Relaxed structures from a DFT study of a vacancy of In in InGaAs2 (P-4m2)

They can include metastable forms and reference structures, such as a clean host or a free molecule. Learned potentials proposed many of the starting structures, and made any amorphous part.

A periodic cell (As128Ga64In63, charge -2, net moment 1 μB), relaxed in HSE06:
255
Lattice="-16.6389 0 11.8529 16.6389 0 11.8529 0 16.6389 -11.8529" pbc="T T T"
As 0.011 14.546 -10.255
As -2.061 16.626 -7.521
As 2.093 16.571 -7.531
In 0.168 12.479 -6.036
In 0.03 8.355 -5.921
In -4.118 12.478 -5.935
In 4.159 16.391 -5.907
In -4.141 16.635 -5.93
In 0.03 16.6 -5.921
In 8.288 16.6 -5.921
As 4.159 10.747 -4.401
As 4.159 14.19 -4.409
As 0.007 6.257 -4.334
As -4.143 10.399 -4.334
As 0.028 10.442 -4.342
As 0.03 14.514 -4.341
As 8.288 14.514 -4.341
As -8.313 14.56 -4.333
As -4.142 14.556 -4.333
Ga -2.068 6.242 -2.963
Ga 2.094 6.27 -2.969
Ga -6.225 10.398 -2.97
Ga -2.044 10.407 -2.982
Ga 2.139 10.445 -2.994
Ga 6.179 10.445 -2.994
Ga -2.042 14.548 -2.982
Ga 2.147 14.513 -2.998
Ga 6.171 14.513 -2.998
Ga 10.361 14.548 -2.982
Ga -10.396 14.557 -2.961
Ga -6.225 14.558 -2.97
As -2.072 8.326 -1.6
As 2.091 8.348 -1.608
As -6.234 12.478 -1.604
As -2.074 12.478 -1.594
As 2.063 12.479 -1.56
As 6.256 12.479 -1.56
As -6.241 16.636 -1.595
As -2.072 16.63 -1.6
As 2.091 16.607 -1.609
As 6.227 16.607 -1.608
As 10.39 16.63 -1.6
In 4.159 4.147 0.007
In -4.16 4.158 0.002
In 0.009 4.152 0.003
In -8.325 8.335 0.006
In -4.154 8.323 -0.005
In 0.013 8.325 -0.009
In 4.159 8.318 -0.002
In 8.305 8.325 -0.009
In -12.48 12.478 0.021
In -8.312 12.478 -0.004
In -4.155 12.478 -0.005
In -0.006 12.478 0.019
In 4.159 12.477 0.002
In 8.325 12.478 0.019
In 12.473 12.478 -0.005
In -12.48 16.604 0.014
In -8.325 16.62 0.006
In -4.153 16.632 -0.005
In 0.014 16.63 -0.009
In 8.304 16.63 -0.009
In 12.472 16.632 -0.005
As -4.158 2.075 1.595
As 0.011 2.068 1.598
As 4.159 2.062 1.596
As -8.331 6.248 1.598
As -4.163 6.241 1.595
As 0.005 6.24 1.593
As 4.159 6.234 1.597
As 8.313 6.239 1.593
As -12.48 10.406 1.612
As -8.332 10.409 1.597
As -4.161 10.399 1.595
As -0.004 10.392 1.609
As 4.159 10.395 1.604
As 8.322 10.392 1.609
As 12.479 10.399 1.595
As -12.48 14.549 1.612
As -8.332 14.546 1.598
As -4.161 14.556 1.595
As -0.004 14.563 1.609
As 4.159 14.56 1.604
As 8.322 14.563 1.609
As 12.479 14.556 1.595
Ga 2.091 2.03 2.985
Ga -2.072 2.065 2.964
Ga -2.08 6.236 2.962
Ga 2.082 6.222 2.97
Ga 6.236 6.222 2.97
Ga -10.411 6.285 2.984
Ga -6.248 6.252 2.964
Ga -6.253 10.414 2.954
Ga -2.086 10.395 2.968
Ga 2.081 10.392 2.971
Ga 6.237 10.392 2.971
Ga 10.405 10.395 2.968
Ga -14.561 10.544 3.019
Ga -10.399 10.544 3.018
Ga -14.561 14.411 3.02
Ga -10.399 14.411 3.02
Ga -6.253 14.541 2.954
Ga 14.571 14.541 2.954
Ga -2.086 14.56 2.968
Ga 2.081 14.563 2.971
Ga 6.237 14.563 2.971
Ga 10.405 14.56 2.968
As 2.083 4.132 4.333
As 6.235 4.132 4.333
As -6.243 4.164 4.329
As -2.077 4.153 4.329
As -6.259 8.329 4.332
As -2.089 8.313 4.337
As 2.078 8.306 4.338
As 6.24 8.306 4.339
As 10.407 8.313 4.337
As -10.412 8.383 4.32
As -6.289 12.478 4.339
As -2.1 12.478 4.337
As 2.075 12.478 4.339
As 6.243 12.478 4.339
As 10.419 12.478 4.337
As 14.607 12.478 4.339
As -10.414 16.571 4.322
As -6.259 16.626 4.332
As -14.226 12.477 4.501
As -10.733 12.477 4.501
In -8.488 12.479 5.818
In -8.315 0.005 5.93
In 0.003 4.141 5.929
In 4.159 4.073 5.936
In 8.315 4.141 5.929
In -12.48 4.242 5.936
In -8.324 4.174 5.929
In -4.16 4.158 5.924
In -4.18 8.32 5.923
In -0.006 8.311 5.93
In 4.159 8.289 5.935
In 8.324 8.311 5.93
In 12.498 8.32 5.923
In -8.351 8.355 5.932
In -12.48 8.557 5.938
In -4.202 12.478 5.918
In -0.015 12.478 5.926
In 4.159 12.478 5.932
In 8.333 12.478 5.926
In -4.18 16.635 5.923
As 4.159 1.947 7.493
As -12.48 2.128 7.515
As -8.319 2.088 7.522
As -4.154 2.078 7.522
As 0.008 2.059 7.519
As 8.31 2.059 7.519
As 12.472 2.078 7.522
As -4.167 6.238 7.522
As -0.002 6.228 7.522
As 4.159 6.188 7.515
As 8.32 6.228 7.522
As 12.485 6.238 7.522
As -8.328 6.257 7.519
As -12.48 6.368 7.494
As -8.349 10.442 7.511
As -4.178 10.399 7.519
As -0.007 10.395 7.52
As 4.159 10.385 7.52
As 8.325 10.395 7.52
As -4.179 14.556 7.519
As -0.007 14.56 7.52
As 4.159 14.57 7.52
Ga 2.095 2.047 8.884
Ga 6.223 2.047 8.884
Ga -14.558 2.088 8.892
Ga -10.402 2.088 8.892
Ga -6.237 2.078 8.891
Ga -2.068 2.074 8.89
Ga 10.386 2.074 8.89
Ga 14.555 2.078 8.891
Ga -6.253 6.242 8.89
Ga -2.084 6.238 8.891
Ga 2.081 6.228 8.892
Ga 6.237 6.228 8.892
Ga 10.402 6.238 8.891
Ga -10.415 6.27 8.884
Ga -6.277 10.407 8.871
Ga -2.096 10.398 8.883
Ga 2.076 10.398 8.892
Ga 6.242 10.398 8.892
Ga -2.096 14.558 8.883
Ga 2.076 14.557 8.892
As -10.412 8.348 10.245
As -2.087 12.478 10.249
As -10.404 0.004 10.255
As 2.086 4.141 10.251
As 6.232 4.141 10.251
As -14.552 4.175 10.251
As -10.407 4.175 10.251
As -6.244 4.159 10.261
As -2.077 4.157 10.261
As 10.395 4.157 10.261
As 14.563 4.159 10.261
As -6.249 8.325 10.253
As -2.08 8.319 10.258
As 2.083 8.313 10.255
As 6.235 8.313 10.255
As 10.398 8.319 10.258
As -6.246 12.478 10.259
As 2.082 12.478 10.257
As 6.236 12.478 10.257
As -2.08 16.636 10.258
In 4.159 -0.002 11.85
In -4.167 8.323 11.848
In -0.009 12.478 11.849
In -8.33 4.152 11.856
In -4.16 4.158 11.855
In 0.009 4.163 11.856
In 4.159 4.169 11.86
In 8.309 4.163 11.856
In 0.004 8.335 11.859
In 4.159 8.351 11.866
In 0.004 16.62 11.859
As -4.163 2.075 13.448
As 0.005 2.076 13.446
As 4.159 2.082 13.45
As 8.314 2.076 13.446
As -4.158 6.241 13.448
As 4.159 6.254 13.448
As 0.011 10.409 13.45
As -8.332 2.068 13.451
As 0.011 6.248 13.451
Ga -10.412 2.03 14.838
Ga -6.248 2.065 14.817
Ga -2.079 2.08 14.814
Ga 2.082 2.094 14.823
Ga 6.236 2.094 14.823
Ga 10.398 2.08 14.814
Ga -6.241 6.236 14.815
Ga -2.072 6.252 14.817
Ga 2.09 6.285 14.836
Ga -2.068 10.414 14.807
As -2.089 0.003 16.19
As 2.078 0.01 16.191
As 6.24 0.01 16.191
As 10.407 0.003 16.19
As -6.244 4.153 16.182
As -2.077 4.164 16.182
As 2.083 4.183 16.185
As 6.235 4.183 16.185
As -2.062 8.329 16.185
As 2.091 8.383 16.172
In -0.006 0.005 17.783
In 4.159 0.027 17.787
In -4.16 4.158 17.777
In 0.003 4.174 17.782
As -0.002 2.088 19.375
As 2.083 0.004 22.108

A periodic cell (As128Ga64In63, net moment 1 μB), relaxed in DD-r2SCAN (8% exact exchange):
255
Lattice="-16.578 0 11.8196 16.578 0 11.8196 0 16.578 -11.8196" pbc="T T T"
As 0.002 14.507 -10.222
Ga -2.073 14.507 -8.861
Ga 2.075 14.51 -8.862
In -0.001 12.434 -5.909
As 0.019 6.213 -4.307
As -4.148 10.362 -4.318
As 0.002 10.358 -4.318
As 4.15 10.355 -4.318
As -8.29 14.511 -4.323
As -4.151 14.512 -4.318
As -0.003 14.509 -4.318
As 4.146 14.504 -4.316
As 8.288 14.501 -4.31
Ga -6.217 10.37 -2.951
Ga -2.07 10.362 -2.957
Ga 2.076 10.354 -2.956
Ga -10.356 14.526 -2.954
Ga -6.223 14.526 -2.954
Ga -2.078 14.513 -2.956
Ga 2.068 14.505 -2.956
Ga -2.052 6.218 -2.945
Ga 6.215 14.497 -2.95
Ga 10.362 14.497 -2.95
As -2.062 8.293 -1.59
As 2.087 8.283 -1.594
As -2.073 12.438 -1.598
As 2.071 12.429 -1.597
As 6.216 12.417 -1.595
As -6.217 12.45 -1.596
As 2.061 16.574 -1.59
As 6.213 16.569 -1.589
As 10.364 16.569 -1.589
In -4.115 4.145 -0.002
In 0.073 4.145 -0.002
In -8.29 8.312 0.001
In -4.137 8.295 0
In 0.014 8.29 -0.001
In 4.165 8.274 -0.001
In -12.435 12.444 -0.001
In -4.144 12.444 -0.001
In -0.001 12.433 0.002
In 4.143 12.422 -0.001
In 8.288 12.377 -0.002
In -8.29 12.489 -0.002
In 4.136 16.572 0
In 8.288 16.555 0.001
In 12.441 16.572 0
As -4.137 2.07 1.588
As 0.012 2.073 1.592
As 4.161 2.092 1.59
As 8.288 6.064 1.592
As -8.29 6.228 1.586
As -4.137 6.219 1.588
As 0.012 6.216 1.592
As 4.161 6.198 1.589
As 4.146 10.349 1.592
As 8.288 10.275 1.582
As 12.431 10.349 1.592
As -12.438 10.37 1.591
As -8.29 10.4 1.587
As -4.141 10.37 1.591
As 0.002 10.36 1.597
As -12.432 14.518 1.593
As -4.147 14.518 1.593
As -0.003 14.507 1.597
As 4.14 14.497 1.591
As 8.288 14.467 1.587
As 12.437 14.497 1.591
As -8.29 14.591 1.584
Ga 2.084 2.082 2.949
Ga -6.214 6.219 2.944
Ga 2.084 6.208 2.95
Ga 6.219 10.338 2.949
Ga 10.357 10.338 2.949
Ga -10.364 10.375 2.946
Ga -6.215 10.375 2.946
Ga 6.214 14.491 2.946
Ga 10.363 14.491 2.946
Ga -2.066 2.073 2.951
Ga 6.213 2.105 2.969
Ga -2.066 6.216 2.951
Ga 6.22 6.179 2.958
Ga -14.506 10.36 2.959
Ga -2.073 10.36 2.959
Ga 2.076 10.357 2.957
Ga 14.501 10.357 2.957
Ga -10.36 14.528 2.951
Ga -6.22 14.528 2.951
Ga -2.077 14.51 2.957
Ga 2.072 14.507 2.959
As -2.078 0.005 4.32
As 2.075 0.008 4.315
As -6.217 4.145 4.3
As -2.072 4.145 4.31
As 2.071 4.145 4.322
As -10.365 8.297 4.299
As -6.214 8.297 4.299
As -2.077 8.284 4.32
As 2.075 8.281 4.315
As 6.228 8.27 4.315
As 10.349 8.27 4.315
As -14.505 12.435 4.317
As -10.358 12.448 4.309
As -6.221 12.448 4.309
As -2.074 12.435 4.317
As 2.073 12.432 4.317
As 6.22 12.418 4.309
As 10.357 12.418 4.309
As 14.504 12.432 4.317
As 6.213 16.57 4.299
As 10.364 16.57 4.299
As 6.199 4.145 4.36
In -4.158 0.014 5.917
In -0.003 0.007 5.911
In 4.142 0.007 5.915
In 8.288 0.003 5.925
In -8.29 4.146 5.896
In -4.148 4.145 5.902
In -0.007 4.145 5.913
In 4.124 4.145 5.94
In 8.288 4.144 5.929
In 12.453 4.145 5.94
In -12.421 8.275 5.916
In -8.29 8.295 5.887
In -4.158 8.276 5.916
In -0.003 8.282 5.911
In 4.145 8.28 5.911
In 8.288 8.285 5.922
In 12.432 8.28 5.911
In -12.43 12.432 5.908
In -8.29 12.434 5.909
In -4.149 12.432 5.908
In -0.001 12.434 5.911
In 4.148 12.435 5.908
In 8.288 12.433 5.908
In 12.429 12.435 5.908
In 8.288 16.572 5.887
As -12.403 2.09 7.514
As -8.29 2.062 7.469
As -4.176 2.09 7.514
As -0.02 2.076 7.512
As 4.131 2.069 7.524
As 8.288 2.072 7.522
As 12.446 2.069 7.524
As -12.404 6.2 7.513
As -8.29 6.228 7.469
As -4.175 6.2 7.513
As -0.02 6.213 7.512
As 4.131 6.221 7.523
As 8.288 6.217 7.522
As 12.445 6.221 7.523
As -8.29 10.357 7.497
As -4.151 10.355 7.502
As -0.003 10.358 7.502
As 4.147 10.362 7.502
As 8.288 10.365 7.508
As -4.147 14.504 7.504
As 0.002 14.509 7.502
As 4.15 14.512 7.501
Ga -14.474 2.083 8.867
Ga -2.105 2.083 8.867
Ga 2.05 2.071 8.875
Ga 6.21 2.069 8.877
Ga 10.366 2.069 8.877
Ga -10.317 2.15 8.886
Ga -6.262 2.15 8.886
Ga -10.32 6.14 8.885
Ga -6.26 6.141 8.885
Ga -14.475 6.206 8.867
Ga -2.105 6.206 8.867
Ga 2.051 6.218 8.875
Ga 6.211 6.22 8.877
Ga 10.366 6.22 8.877
Ga -10.356 10.341 8.866
Ga -6.223 10.341 8.866
Ga -2.078 10.354 8.863
Ga 2.069 10.361 8.863
Ga 6.215 10.369 8.869
Ga -2.069 14.505 8.864
Ga 2.076 14.513 8.863
As -10.357 0.036 10.207
As -6.222 0.036 10.207
As -2.088 0.006 10.226
As -14.398 4.145 10.243
As -2.181 4.145 10.243
As 2.024 4.145 10.235
As 6.203 4.145 10.235
As 10.374 4.145 10.235
As 14.553 4.145 10.235
As -10.356 8.255 10.208
As -6.223 8.255 10.208
As -2.088 8.283 10.226
As 2.061 8.293 10.229
As 6.213 8.298 10.231
As 10.364 8.298 10.231
As -6.217 12.417 10.225
As -2.072 12.429 10.223
As 2.071 12.437 10.222
As 6.216 12.45 10.224
As -2.062 16.574 10.229
As -10.021 4.147 10.323
As -6.558 4.147 10.322
In -16.564 -0.001 11.819
In -12.414 0.016 11.82
In -4.165 0.016 11.82
In -0.016 -0.001 11.819
In -8.29 0.125 11.796
In -12.231 4.145 11.782
In -4.348 4.145 11.782
In -0.074 4.145 11.817
In 4.114 4.145 11.818
In 8.288 4.145 11.819
In -8.29 8.158 11.801
In -4.166 8.274 11.818
In -0.016 8.29 11.819
In 4.136 8.295 11.82
In -4.144 12.422 11.818
In 0 12.433 11.821
As -4.163 2.092 13.409
As -0.013 2.073 13.412
As 4.135 2.07 13.408
As 8.288 2.061 13.406
As -8.29 2.198 13.436
As -4.162 6.198 13.409
As -0.014 6.216 13.412
As 4.135 6.219 13.408
As -0.003 10.36 13.417
Ga -6.214 2.105 14.788
Ga -2.085 2.082 14.769
Ga 2.065 2.073 14.771
Ga 6.213 2.071 14.764
Ga 10.364 2.071 14.764
Ga -6.221 6.179 14.777
Ga -2.085 6.208 14.769
Ga 2.064 6.216 14.771
Ga 6.212 6.219 14.764
As -10.353 0.014 16.141
As -6.226 0.014 16.141
As -2.076 0.008 16.135
As 2.077 0.005 16.14
As -2.072 4.145 16.142
As 2.07 4.145 16.13
As 6.215 4.145 16.12
As -2.076 8.281 16.134
As 2.076 8.284 16.139
As -6.2 4.145 16.18
In -4.143 0.007 17.734
In 0.002 0.007 17.73
In 4.157 0.014 17.736
In 0.005 4.145 17.732
In 4.147 4.145 17.721
In 0.001 8.282 17.73
As 0.019 2.076 19.332
Ga -2.052 2.071 20.695
As 2.087 0.006 22.045

A periodic cell (As128Ga64In63, charge -1, net moment 2 μB), relaxed in DD-r2SCAN (8% exact exchange):
255
Lattice="-16.578 0 11.8196 16.578 0 11.8196 0 16.578 -11.8196" pbc="T T T"
As 0.012 14.502 -10.232
In -0.009 12.444 -5.909
In 4.147 12.442 -5.911
As -4.145 14.491 -4.36
As -0.004 6.216 -4.315
As -4.145 10.369 -4.322
As -0.011 10.37 -4.315
As 4.141 10.365 -4.318
As -8.264 14.519 -4.317
As -0.025 14.519 -4.317
As 4.126 14.511 -4.308
As 8.277 14.501 -4.294
Ga 2.073 6.219 -2.956
Ga 2.065 10.372 -2.956
Ga 6.215 10.358 -2.956
Ga -10.329 14.519 -2.954
Ga 2.039 14.519 -2.954
Ga -2.073 6.232 -2.946
Ga -6.205 10.396 -2.943
Ga -2.084 10.396 -2.943
Ga 6.197 14.504 -2.945
Ga 10.358 14.5 -2.942
Ga -6.18 14.581 -2.946
Ga -2.11 14.582 -2.945
As -2.075 8.314 -1.592
As 2.071 8.296 -1.597
As 2.051 12.442 -1.593
As 6.203 12.427 -1.589
As -6.195 12.481 -1.601
As -2.095 12.482 -1.601
In -4.145 4.177 0.004
In 0.009 4.154 0
In -8.289 8.309 0.001
In -0.001 8.309 0.001
In 4.144 8.289 0
In -4.145 8.373 0.007
In -12.414 12.434 0
In 4.124 12.434 0
In 8.279 12.424 0
In -8.259 12.463 0
In -0.031 12.464 0
In -4.145 12.661 0.032
As -4.145 14.846 1.532
As -4.145 2.086 1.584
As 0.012 2.076 1.587
As 4.169 2.07 1.592
As -8.295 6.23 1.59
As 0.005 6.23 1.59
As 4.151 6.216 1.597
As 8.297 6.196 1.594
As -4.145 6.269 1.584
As 8.283 10.347 1.59
As 12.433 10.309 1.584
As -12.427 10.362 1.597
As -8.281 10.382 1.594
As -0.009 10.382 1.594
As 4.137 10.362 1.597
As -4.145 10.484 1.574
As -12.409 14.507 1.592
As -8.242 14.528 1.601
As -0.049 14.529 1.601
As 4.119 14.507 1.592
As 8.276 14.502 1.587
As 12.433 14.491 1.584
Ga -2.067 2.075 2.943
Ga 2.088 2.072 2.947
Ga -6.219 6.236 2.946
Ga -2.071 6.236 2.946
Ga 10.359 10.342 2.946
Ga -14.49 14.506 2.947
Ga -10.327 14.517 2.944
Ga -6.143 14.543 2.947
Ga -2.147 14.544 2.946
Ga 2.037 14.517 2.943
Ga 6.2 14.506 2.947
Ga 10.355 14.502 2.943
Ga 14.511 14.502 2.943
Ga -10.365 6.218 2.957
Ga 2.075 6.218 2.957
Ga 6.227 6.209 2.957
Ga -14.503 10.359 2.957
Ga -10.351 10.368 2.957
Ga -6.204 10.394 2.954
Ga -2.086 10.394 2.954
Ga 2.061 10.368 2.957
Ga 6.213 10.359 2.957
As -2.071 0 4.297
As 2.078 0 4.307
As 2.072 4.141 4.316
As 6.226 4.134 4.315
As -6.222 4.156 4.295
As -2.068 4.156 4.295
As -10.358 8.291 4.318
As -6.212 8.307 4.308
As -2.078 8.307 4.308
As 2.068 8.291 4.318
As 6.22 8.286 4.318
As 10.366 8.27 4.308
As -14.506 12.436 4.316
As -10.352 12.444 4.315
As 2.062 12.444 4.315
As 6.216 12.436 4.316
As 10.356 12.422 4.294
As 14.51 12.422 4.294
As -6.204 12.458 4.317
As -2.086 12.458 4.317
In -4.145 0 5.895
In 0.001 0 5.897
In 4.145 0 5.909
In 8.282 0 5.938
In -8.28 4.133 5.91
In -0.009 4.133 5.911
In 4.147 4.136 5.909
In 8.299 4.135 5.91
In 12.433 4.145 5.923
In -4.145 4.15 5.882
In -12.434 8.289 5.91
In -8.281 8.286 5.912
In -4.145 8.287 5.912
In -0.009 8.286 5.912
In 4.144 8.289 5.91
In 8.297 8.292 5.912
In 12.433 8.29 5.912
In 16.569 8.292 5.912
In -8.279 12.442 5.91
In -4.145 12.432 5.923
In -0.011 12.442 5.91
In 4.141 12.442 5.909
In 8.297 12.444 5.91
In 12.433 12.427 5.882
As -12.416 2.067 7.512
As -8.264 2.058 7.503
As -4.145 2.086 7.46
As -0.026 2.059 7.503
As 4.126 2.067 7.512
As 8.277 2.076 7.526
As 12.433 2.074 7.523
As -12.431 6.213 7.502
As -8.279 6.207 7.505
As -4.145 6.208 7.498
As -0.011 6.207 7.505
As 4.141 6.213 7.502
As 8.292 6.216 7.505
As 12.433 6.223 7.513
As -8.286 10.361 7.505
As -4.145 10.355 7.513
As -0.004 10.361 7.504
As 4.147 10.365 7.502
As 8.299 10.37 7.505
As -4.145 14.504 7.524
As 0.011 14.501 7.526
As 4.162 14.511 7.512
Ga -6.179 1.997 8.874
Ga -2.11 1.996 8.875
Ga -14.487 2.074 8.874
Ga -10.329 2.059 8.866
Ga 2.039 2.059 8.866
Ga 6.197 2.074 8.874
Ga 10.358 2.078 8.878
Ga 14.508 2.078 8.878
Ga -10.355 6.205 8.863
Ga -6.205 6.181 8.877
Ga -2.085 6.181 8.877
Ga 2.065 6.205 8.863
Ga 6.215 6.219 8.863
Ga 10.361 6.232 8.873
Ga -6.217 10.345 8.873
Ga -2.073 10.345 8.873
Ga 2.073 10.358 8.863
Ga 6.223 10.372 8.863
Ga -2.07 14.5 8.878
Ga 2.091 14.504 8.874
As -10.239 0 10.246
As 1.949 0 10.246
As 6.164 0 10.236
As 10.346 0 10.236
As -10.341 4.136 10.227
As -6.194 4.096 10.22
As -2.096 4.096 10.219
As 2.051 4.136 10.227
As -14.493 4.15 10.231
As 6.203 4.15 10.231
As 10.357 4.157 10.233
As 14.509 4.157 10.233
As -10.361 8.282 10.223
As -6.215 8.264 10.228
As -2.075 8.264 10.228
As 2.071 8.282 10.223
As 6.217 8.296 10.223
As 10.363 8.313 10.228
As -6.221 12.42 10.233
As -2.069 12.42 10.233
As 2.085 12.427 10.231
As 6.237 12.442 10.227
As -5.875 -0.001 10.288
As -2.417 -0.001 10.289
In -16.546 0 11.817
In -12.35 0 11.814
In -8.061 0 11.788
In -0.23 0 11.786
In 4.06 0 11.814
In 8.256 0 11.816
In 12.433 0 11.82
In -12.414 4.144 11.819
In -8.259 4.114 11.82
In -0.031 4.114 11.82
In 4.124 4.144 11.819
In 8.279 4.154 11.82
In -4.145 8.204 11.826
In -8.289 8.269 11.821
In -0.001 8.269 11.821
In 4.144 8.289 11.82
In -4.145 12.4 11.823
In 0.009 12.424 11.82
In -4.145 3.914 11.854
As -4.145 1.726 13.35
As -8.241 2.049 13.421
As -0.049 2.049 13.421
As 4.119 2.07 13.412
As 8.276 2.076 13.407
As -4.145 6.093 13.394
As -0.009 6.196 13.413
As 4.137 6.216 13.417
As 0.005 10.347 13.409
Ga -6.14 2.035 14.765
Ga -2.15 2.035 14.765
Ga -10.326 2.06 14.763
Ga 2.036 2.06 14.763
Ga 6.2 2.072 14.767
Ga 10.355 2.075 14.762
Ga -6.204 6.184 14.774
Ga -2.086 6.184 14.774
Ga 2.061 6.209 14.777
Ga -2.071 10.342 14.765
As -10.354 0 16.142
As 2.064 0 16.142
As 6.21 0 16.127
As 10.359 0 16.116
As -6.204 4.119 16.137
As -2.086 4.119 16.137
As 2.062 4.133 16.135
As 6.216 4.141 16.135
As -2.078 8.271 16.128
As 2.068 8.286 16.138
As -6.232 0 16.18
As -2.058 0 16.18
In -4.145 0 17.745
In 4.143 0 17.728
In 8.287 0 17.717
In -0.011 4.135 17.729
In 4.141 4.136 17.728
In 0.006 0 17.758
As 0.011 2.076 19.345
As -2.058 0 22.056
As 2.124 0 22.056
